Relaxed crystal structures

CsTcCl5 (Pmmn), relaxed in r2SCAN+rVV10:
{"group": "Pmmn", "origin": 2, "cell": {"a": 4.86, "b": 10.617, "c": 7.342}, "sites": [["Tc", "2a", 0.25, 0.25, 0.1274], ["Cs", "2b", 0.25, 0.75, 0.366], ["Cl", "2b", 0.25, 0.75, 0.8574], ["Cl", "4e", 0.25, 0.0944, 0.357], ["Cl", "4e", 0.25, 0.0969, 0.9038]]}

OsTcCl6 (P-31m), relaxed in r2SCAN+rVV10:
{"group": "P-31m", "cell": {"a": 6.054, "c": 5.843}, "sites": [["Tc", "1a", 0, 0, 0], ["Os", "1b", 0, 0, 0.5], ["Cl", "6k", 0.3096, 0, 0.251]]}

RuTcBr2Cl4 (C2/m), relaxed in r2SCAN+rVV10:
{"group": "C2/m", "cell": {"a": 6.305, "b": 10.631, "c": 5.885, "beta": 90.06}, "sites": [["Tc", "2a", 0, 0, 0], ["Ru", "2c", 0, 0, 0.5], ["Br", "4i", 0.3239, 0, 0.251], ["Cl", "8j", 0.856, 0.1535, 0.2491]]}

RuTcCl6 (P-31m), relaxed in r2SCAN+rVV10:
{"group": "P-31m", "cell": {"a": 6.049, "c": 5.933}, "sites": [["Tc", "1a", 0, 0, 0], ["Ru", "1b", 0, 0, 0.5], ["Cl", "6k", 0.3071, 0, 0.2491]]}

AlTcI3Cl4 (P63mc), relaxed in r2SCAN+rVV10:
{"group": "P6_3mc", "cell": {"a": 9.746, "c": 6.425}, "sites": [["Tc", "2a", 0, 0, 0], ["I", "6c", 0.1301, 0.8699, 0.2492], ["Al", "2b", "1/3", "2/3", 0.69], ["Cl", "2b", "1/3", "2/3", 1.0236], ["Cl", "6c", 0.452, 0.548, 0.5717]]}

GaTcI3Cl4 (P21/m), relaxed in r2SCAN+rVV10:
{"group": "P2_1/m", "cell": {"a": 9.213, "b": 6.642, "c": 9.709, "beta": 113.41}, "sites": [["Tc", "2a", 0, 0, 0], ["I", "2e", 0.7993, 0.25, 0.7816], ["I", "2e", 0.9456, 0.25, 0.1968], ["I", "2e", 0.2377, 0.25, 0.015], ["Ga", "2e", 0.3104, 0.25, 0.6404], ["Cl", "2e", 0.0554, 0.25, 0.5834], ["Cl", "2e", 0.3693, 0.25, 0.4446], ["Cl", "4f", 0.4107, 0.9901, 0.7825]]}

GaTcI4Cl3 (P21/m), relaxed in r2SCAN+rVV10:
{"group": "P2_1/m", "cell": {"a": 9.298, "b": 6.653, "c": 10.071, "beta": 112.74}, "sites": [["Tc", "2a", 0, 0, 0], ["I", "2e", 0.8022, 0.25, 0.7923], ["I", "2e", 0.95, 0.25, 0.1922], ["I", "2e", 0.2349, 0.25, 0.0115], ["Ga", "2e", 0.3015, 0.25, 0.6507], ["Cl", "2e", 0.0491, 0.25, 0.5885], ["I", "2e", 0.3773, 0.25, 0.4334], ["Cl", "4f", 0.4028, 0.9912, 0.7877]]}
